Relaxed structures from a DFT study of atomic Br adsorbed on Al/Sc-terminated Al3Sc(111)

They can include metastable forms and reference structures, such as a clean host or a free molecule. Learned potentials proposed many of the starting structures, and made any amorphous part.

A slab (Al48BrSc16), relaxed in rev-vdW-DF2 with the first 32 atoms held:
65
Lattice="11.5808 0 0 -5.7904 10.0292 0 0 0 22.5" pbc="T T F"
Sc 0 0 6
Al 2.895 0 6
Sc 5.79 0 6
Al 8.686 0 6
Al -1.448 2.507 6
Al 1.448 2.507 6
Al 4.343 2.507 6
Al 7.238 2.507 6
Sc -2.895 5.015 6
Al 0 5.015 6
Sc 2.895 5.015 6
Al 5.79 5.015 6
Al -4.343 7.522 6
Al -1.448 7.522 6
Al 1.448 7.522 6
Al 4.343 7.522 6
Al 1.448 0.836 8.364
Al 4.343 0.836 8.364
Al 7.238 0.836 8.364
Al 10.133 0.836 8.364
Sc 0 3.343 8.364
Al 2.895 3.343 8.364
Sc 5.79 3.343 8.364
Al 8.686 3.343 8.364
Al -1.448 5.85 8.364
Al 1.448 5.85 8.364
Al 4.343 5.85 8.364
Al 7.238 5.85 8.364
Sc -2.895 8.358 8.364
Al 0 8.358 8.364
Sc 2.895 8.358 8.364
Al 5.79 8.358 8.364
Sc 2.893 1.673 10.741
Sc 8.69 1.659 10.706
Al 4.334 4.166 10.726
Sc 0.013 6.689 10.706
Al -4.336 9.207 10.727
Al -0.006 1.718 10.764
Al 5.791 1.706 10.773
Al -1.443 4.176 10.787
Al 1.404 4.16 10.764
Al 7.223 4.158 10.793
Al -2.885 6.709 10.792
Al 2.901 6.721 10.766
Sc 5.802 6.68 10.763
Al -1.478 9.175 10.773
Al 1.482 9.174 10.761
Al 4.315 9.171 10.766
Sc -0.006 0.021 13.04
Sc 2.874 5.009 13.04
Sc 0.007 10.025 13.049
Al -1.431 2.522 13.234
Al 7.227 2.462 13.191
Al 5.686 4.937 13.161
Al -0.005 4.993 13.234
Sc 8.669 5.024 13.174
Al 1.475 7.543 13.243
Al 4.327 7.531 13.248
Al -1.415 7.554 13.192
Al -4.327 7.652 13.159
Al 2.891 9.995 13.243
Al 1.42 2.523 13.266
Al 4.358 2.522 13.267
Al -2.9 10.009 13.268
Br 7.288 5.815 15.305

A slab (Al48BrSc16), relaxed in rev-vdW-DF2 with the first 32 atoms held:
65
Lattice="11.5808 0 0 -5.7904 10.0292 0 0 0 22.5" pbc="T T F"
Sc 0 0 6
Al 2.895 0 6
Sc 5.79 0 6
Al 8.686 0 6
Al -1.448 2.507 6
Al 1.448 2.507 6
Al 4.343 2.507 6
Al 7.238 2.507 6
Sc -2.895 5.015 6
Al 0 5.015 6
Sc 2.895 5.015 6
Al 5.79 5.015 6
Al -4.343 7.522 6
Al -1.448 7.522 6
Al 1.448 7.522 6
Al 4.343 7.522 6
Al 1.448 0.836 8.364
Al 4.343 0.836 8.364
Al 7.238 0.836 8.364
Al 10.133 0.836 8.364
Sc 0 3.343 8.364
Al 2.895 3.343 8.364
Sc 5.79 3.343 8.364
Al 8.686 3.343 8.364
Al -1.448 5.85 8.364
Al 1.448 5.85 8.364
Al 4.343 5.85 8.364
Al 7.238 5.85 8.364
Sc -2.895 8.358 8.364
Al 0 8.358 8.364
Sc 2.895 8.358 8.364
Al 5.79 8.358 8.364
Sc 2.893 1.67 10.725
Sc 8.682 1.674 10.722
Sc -0.005 6.689 10.725
Sc 5.79 6.689 10.726
Al -0.006 1.707 10.762
Al 5.792 1.708 10.762
Al -1.429 4.161 10.756
Al 1.435 4.173 10.793
Al 4.346 4.177 10.786
Al 7.208 4.16 10.762
Al -2.899 6.724 10.769
Al 2.894 6.701 10.793
Al -4.317 9.179 10.763
Al -1.482 9.177 10.768
Al 1.472 9.187 10.756
Al 4.31 9.182 10.761
Sc 0 0.001 13.049
Sc 5.791 0.003 13.052
Sc 8.685 5.013 13.052
Al 1.379 2.477 13.174
Al 4.413 2.491 13.162
Al -0.065 4.961 13.158
Al 5.842 4.96 13.16
Al 1.46 7.607 13.156
Al 4.335 7.602 13.17
Al -1.436 2.518 13.259
Al 7.232 2.511 13.27
Sc 2.893 5.018 13.29
Al -4.325 7.541 13.271
Al -1.462 7.531 13.282
Al -2.903 10.004 13.27
Al 2.891 10.014 13.259
Br 2.871 5.084 15.776

A slab (Al48BrSc16), relaxed in rev-vdW-DF2 with the first 32 atoms held:
65
Lattice="11.5808 0 0 -5.7904 10.0292 0 0 0 22.5" pbc="T T F"
Sc 0 0 6
Al 2.895 0 6
Sc 5.79 0 6
Al 8.686 0 6
Al -1.448 2.507 6
Al 1.448 2.507 6
Al 4.343 2.507 6
Al 7.238 2.507 6
Sc -2.895 5.015 6
Al 0 5.015 6
Sc 2.895 5.015 6
Al 5.79 5.015 6
Al -4.343 7.522 6
Al -1.448 7.522 6
Al 1.448 7.522 6
Al 4.343 7.522 6
Al 1.448 0.836 8.364
Al 4.343 0.836 8.364
Al 7.238 0.836 8.364
Al 10.133 0.836 8.364
Sc 0 3.343 8.364
Al 2.895 3.343 8.364
Sc 5.79 3.343 8.364
Al 8.686 3.343 8.364
Al -1.448 5.85 8.364
Al 1.448 5.85 8.364
Al 4.343 5.85 8.364
Al 7.238 5.85 8.364
Sc -2.895 8.358 8.364
Al 0 8.358 8.364
Sc 2.895 8.358 8.364
Al 5.79 8.358 8.364
Sc 2.899 1.659 10.706
Sc 8.683 1.673 10.74
Al -1.455 4.166 10.727
Sc 5.804 6.689 10.706
Al 1.455 9.207 10.726
Al 0.001 1.707 10.774
Al 5.785 1.717 10.764
Al 1.434 4.159 10.792
Al 4.347 4.177 10.786
Al 7.196 4.161 10.764
Al -2.889 6.721 10.767
Sc 0.012 6.68 10.762
Al 2.905 6.71 10.794
Al -4.308 9.174 10.761
Al -1.474 9.171 10.766
Al 4.314 9.176 10.774
Sc 5.786 0.02 13.04
Sc 8.666 5.009 13.04
Sc -5.782 10.025 13.05
Al 1.437 2.465 13.195
Al 4.36 2.522 13.234
Al -0.102 4.936 13.158
Sc 2.88 5.024 13.173
Al 5.787 4.993 13.233
Al -4.314 7.542 13.243
Al -1.46 7.53 13.249
Al 1.461 7.648 13.165
Al 4.378 7.554 13.191
Al -2.898 9.995 13.243
Al -1.432 2.52 13.268
Al 7.212 2.522 13.268
Al 2.891 10.007 13.266
Br 1.515 5.842 15.306
